Relaxed point defects in LaNi2Ru3 (P6/mmm)

Each is one defect in a periodic cell, named by the atoms that it adds and removes. Nearby atoms may have rearranged, and its site needn't be the most stable one. Unless it was free, the lattice is the bulk crystal's, which may come from another functional.

One La vacancy (La7Ni16Ru24, net moment 5.4 μB), relaxed in r2SCAN:
47
Lattice="-2.5785 4.466 -8.3248 2.5785 -4.466 -8.3248 -5.1569 -8.932 0" pbc="T T T"
Ru -3.768 -6.697 -14.502
Ru -1.2 -2.197 -14.54
Ni -5.143 -5.967 -12.458
La -2.584 -4.428 -12.478
Ni -0.008 -2.97 -12.454
Ni -2.563 -7.469 -12.399
Ni -2.57 -1.518 -12.399
La -0.041 0.064 -12.427
Ru -1.222 -6.586 -10.363
Ru -5.306 -4.672 -10.439
Ru 0.125 -4.546 -10.433
Ru -4.005 -2.239 -10.363
Ru 1.258 -2.186 -10.382
Ru -2.651 -8.999 -10.327
Ru -3.777 -6.62 -10.33
Ru -1.2 -2.208 -10.327
Ru -2.698 -0.042 -10.33
Ni -2.567 -10.817 -8.28
La -0.035 -8.903 -8.346
Ni -2.549 -7.444 -8.321
Ni -5.49 -5.821 -8.347
Ni 0.308 -5.793 -8.301
La -2.592 -4.425 -8.346
Ni -5.457 -3.166 -8.301
Ni 0.332 -3.189 -8.28
Ni -2.598 -1.518 -8.321
La -0.027 0.04 -8.289
Ni -2.534 1.841 -8.347
Ru -2.599 -9.022 -6.286
Ru -3.805 -6.646 -6.295
Ru -1.337 -6.622 -6.263
Ru -1.207 -2.264 -6.286
Ru -3.916 -2.156 -6.263
Ru -2.662 -0.031 -6.295
Ru -0.058 -4.554 -6.178
Ru -5.238 -4.528 -6.216
Ru 1.255 -2.18 -6.181
Ru -1.385 2.392 -6.213
La -0.026 0.038 -4.317
Ni -2.583 -7.459 -4.212
La -2.615 -4.446 -4.153
Ni -2.568 -1.496 -4.212
Ni -5.165 -5.947 -4.13
Ni -0.001 -2.999 -4.133
Ru -3.867 -6.851 -2.108
Ru -1.041 -2.21 -2.115
Ru -0.035 0.054 -0.983

One Ni vacancy (La8Ni15Ru24, net moment 8.6 μB), relaxed in r2SCAN:
47
Lattice="-2.5785 4.466 -8.3248 2.5785 -4.466 -8.3248 -5.1569 -8.932 0" pbc="T T T"
Ru -1.287 -2.238 -14.57
Ru -3.879 -6.688 -14.549
Ni -2.621 -7.468 -12.487
Ni -5.17 -5.962 -12.459
La -2.578 -4.466 -12.48
Ni 0.04 -2.954 -12.475
Ni -2.566 -1.481 -12.487
La -0.002 -0.001 -12.487
Ru -3.854 -11.157 -10.413
Ru -2.575 -8.947 -10.426
Ru -3.864 -6.694 -10.39
Ru -1.294 -6.699 -10.411
Ru -5.151 -4.465 -10.39
Ru -0.003 -4.467 -10.4
Ru -3.87 -2.237 -10.411
Ru -1.291 -2.235 -10.4
Ru -2.582 0.004 -10.404
Ru -1.296 2.229 -10.378
La -2.578 -13.314 -8.325
La -5.084 -8.973 -8.325
La -0.08 -8.978 -8.325
Ni -2.572 -7.427 -8.325
Ni -5.162 -5.957 -8.325
Ni 0.017 -5.971 -8.325
La -2.571 -4.462 -8.325
Ni -5.14 -2.98 -8.325
Ni -0.014 -2.985 -8.325
Ni -2.584 -1.466 -8.325
Ni -2.601 1.475 -8.325
Ru -3.864 -6.694 -6.259
Ru -5.151 -4.465 -6.259
Ru -1.296 2.229 -6.271
Ru -3.854 -11.157 -6.236
Ru -2.575 -8.947 -6.224
Ru -1.294 -6.699 -6.238
Ru -0.003 -4.467 -6.249
Ru -3.87 -2.237 -6.238
Ru -1.291 -2.235 -6.249
Ru -2.582 0.004 -6.245
Ni -2.621 -7.468 -4.162
Ni -5.17 -5.962 -4.191
La -2.578 -4.466 -4.17
Ni 0.04 -2.954 -4.174
Ni -2.566 -1.481 -4.162
La -0.002 -0.001 -4.162
Ru -3.879 -6.688 -2.101
Ru -1.287 -2.238 -2.08

One Ru vacancy (La8Ni16Ru23, net moment 7.7 μB), relaxed in r2SCAN:
47
Lattice="-2.5785 4.466 -8.3248 2.5785 -4.466 -8.3248 -5.1569 -8.932 0" pbc="T T T"
Ru -3.774 -6.597 -14.568
Ru -1.304 -2.236 -14.568
La -5.115 -8.93 -12.522
Ni -2.573 -7.384 -12.492
Ni -5.135 -5.961 -12.488
La -2.582 -4.416 -12.451
Ni 0.021 -2.948 -12.495
Ni -2.575 -1.435 -12.482
Ru -2.578 -8.932 -10.452
Ru -3.868 -6.699 -10.406
Ru -1.297 -6.672 -10.4
Ru -5.157 -4.466 -10.36
Ru 0 -4.466 -10.414
Ru 1.297 -2.26 -10.4
Ru -3.875 -2.206 -10.412
Ru -1.289 -2.233 -10.406
Ru -2.578 0 -10.398
Ru -1.282 2.206 -10.412
La -0.004 -8.882 -8.361
La 0.004 -0.05 -8.361
Ni -2.556 -10.428 -8.324
Ni -2.601 -7.437 -8.324
Ni -5.163 -6.014 -8.32
Ni 0.004 -5.901 -8.33
La -7.693 -4.464 -8.29
La -2.62 -4.468 -8.29
Ni -0.004 -3.031 -8.33
Ni -5.151 -2.918 -8.32
Ni -2.599 -1.518 -8.317
Ni -2.558 1.518 -8.317
Ru -2.578 -8.932 -6.244
Ru -6.347 -6.805 -6.244
Ru -3.961 -6.801 -6.244
Ru -1.277 -6.699 -6.244
Ru 0 -4.466 -6.244
Ru -1.274 -2.23 -6.244
Ru 1.277 -2.233 -6.244
Ru -3.967 -2.127 -6.244
Ru -2.578 0 -6.244
Ni -2.601 -7.437 -4.163
Ni -5.163 -6.014 -4.167
La -2.62 -4.468 -4.197
Ni -0.004 -3.031 -4.157
Ni -2.599 -1.518 -4.17
La 0.004 -0.05 -4.126
Ru -3.868 -6.699 -2.081
Ru -1.289 -2.233 -2.081
